Relaxed structures: P-3m1 PtSe2(0001) on Fm-3m BaS(100)

5 cells of PtSe2(0001) on 3 of BaS(100), with [1-100] along [001]; the film is strained by +2.8% and −1.1% in the plane and −1.0% along its normal. The learned potential PET-MAD placed the film on the substrate, for up to three pairs of terminations. DFT then relaxed up to 6 Å on each side of the interface, with the rest of the substrate held and the rest of the film rigid, and the same atoms of each slab alone.

The interface (18 Ba, 15 Pt, 18 S and 30 Se atoms), relaxed in r2SCAN+rVV10:
81
Lattice="4.517 4.517 0 -9.034 4.517 0 0 0 46.08" pbc="T T F"
S 0.002 0.002 7.02
Ba -2.255 2.259 7.014
S -4.515 4.519 7.02
S 0.002 4.519 7.02
Ba -6.772 6.776 7.014
Ba -2.255 6.776 7.014
S -2.257 2.264 10.146
S 2.26 2.264 10.146
S -2.257 6.781 10.146
Ba 0.004 0.004 10.154
Ba -4.513 4.521 10.154
Ba 0.004 4.521 10.154
S 0 0 13.362
Ba -2.259 2.258 13.362
Ba 2.259 2.259 13.362
S -4.517 4.517 13.362
S 0 4.517 13.362
Ba -2.259 6.775 13.362
Ba 0 0 16.556
S -2.259 2.258 16.556
S 2.259 2.259 16.556
Ba -4.517 4.517 16.556
Ba 0 4.517 16.556
S -2.259 6.775 16.556
S 0.002 0.002 19.772
Ba -2.253 2.265 19.75
S -4.516 4.519 19.772
S 0.004 4.523 19.771
Ba -6.773 6.776 19.756
Ba -2.26 6.777 19.758
S -2.251 2.268 22.86
Ba -4.527 4.505 22.948
Ba 0.019 4.539 22.936
Ba 4.512 4.516 22.946
S -6.766 6.781 22.877
S -2.254 6.786 22.883
Se -4.631 2.344 25.987
Se -1.031 3.261 26.005
Se 2.56 4.188 25.991
Se -7.368 5.072 25.993
Se -3.749 5.969 25.997
Pt -2.558 1.743 27.304
Pt 1.057 2.643 27.296
Pt -5.269 4.45 27.29
Pt -1.656 5.356 27.292
Pt -4.367 8.066 27.289
Se -0.456 1.114 28.571
Se -3.188 3.846 28.572
Se 0.435 4.738 28.564
Se -5.883 6.528 28.575
Se -2.288 7.445 28.574
Se -1.135 3.168 31.206
Se 2.479 4.071 31.206
Se -7.458 4.975 31.206
Se -3.845 5.878 31.206
Se -0.231 6.782 31.206
Pt -2.655 1.65 32.494
Pt 0.959 2.553 32.494
Pt -5.365 4.36 32.494
Pt -1.752 5.264 32.494
Pt -4.462 7.974 32.494
Se -0.56 1.034 33.78
Se -3.27 3.744 33.78
Se 0.344 4.647 33.78
Se -5.98 6.454 33.78
Se -2.366 7.357 33.78
Se -1.206 3.084 36.463
Se 2.407 3.987 36.463
Se -7.53 4.891 36.463
Se -3.916 5.794 36.463
Se -0.303 6.697 36.463
Pt -2.728 1.562 37.735
Pt 0.886 2.465 37.735
Pt -5.438 4.272 37.735
Pt -1.825 5.175 37.735
Pt -4.535 7.886 37.735
Se -0.636 0.943 39.025
Se -3.346 3.653 39.025
Se 0.267 4.556 39.025
Se -6.057 6.363 39.025
Se -2.443 7.266 39.025

The strained slab of P-3m1 PtSe2(0001) alone (15 Pt and 30 Se atoms), relaxed in r2SCAN+rVV10:
45
Lattice="4.517 4.517 0 -9.034 4.517 0 0 0 26.88" pbc="T T F"
Se -4.649 2.355 6.91
Se -1.035 3.261 6.911
Se 2.577 4.163 6.91
Se -7.36 5.066 6.91
Se -3.748 5.969 6.91
Pt -2.557 1.737 8.202
Pt 1.057 2.641 8.202
Pt -5.268 4.446 8.201
Pt -1.655 5.351 8.202
Pt -4.364 8.061 8.201
Se -0.467 1.117 9.474
Se -3.178 3.827 9.474
Se 0.435 4.731 9.473
Se -5.887 6.537 9.473
Se -2.275 7.441 9.475
Se -1.126 3.179 12.151
Se 2.488 4.083 12.151
Se -7.45 4.986 12.151
Se -3.836 5.889 12.151
Se -0.223 6.793 12.151
Pt -2.646 1.661 13.439
Pt 0.967 2.564 13.439
Pt -5.356 4.371 13.439
Pt -1.743 5.275 13.439
Pt -4.453 7.985 13.439
Se -0.551 1.045 14.725
Se -3.261 3.755 14.725
Se 0.352 4.658 14.725
Se -5.971 6.465 14.725
Se -2.358 7.368 14.725
Se -1.197 3.095 17.408
Se 2.416 3.998 17.408
Se -7.521 4.902 17.408
Se -3.908 5.805 17.408
Se -0.294 6.708 17.408
Pt -2.719 1.573 18.68
Pt 0.894 2.476 18.68
Pt -5.429 4.283 18.68
Pt -1.816 5.186 18.68
Pt -4.526 7.897 18.68
Se -0.628 0.954 19.97
Se -3.338 3.664 19.97
Se 0.276 4.567 19.97
Se -6.048 6.374 19.97
Se -2.434 7.277 19.97
